Relaxed surfaces of ZnNb6Hg2 (I4/mmm)

Miller indices refer to the conventional cell with roughly a = 3.2 Å, c = 32.1 Å. A slab's termination, or an adsorbate's site, needn't be the most stable one. Unless it was free, the lattice is the bulk crystal's, which may come from another functional.

A (001) slab (2 Hg, 6 Nb and 1 Zn atoms), relaxed in r2SCAN+rVV10:
9
Lattice="3.378 0 0 0 3.378 0 0 0 27.1823" pbc="T T F"
Hg 0 0 7.384
Nb 1.689 1.689 9.14
Nb 0 0 10.608
Nb 1.689 1.689 12.128
Zn 0 0 13.591
Nb 1.689 1.689 15.054
Nb 0 0 16.574
Nb 1.689 1.689 18.043
Hg 0 0 19.799
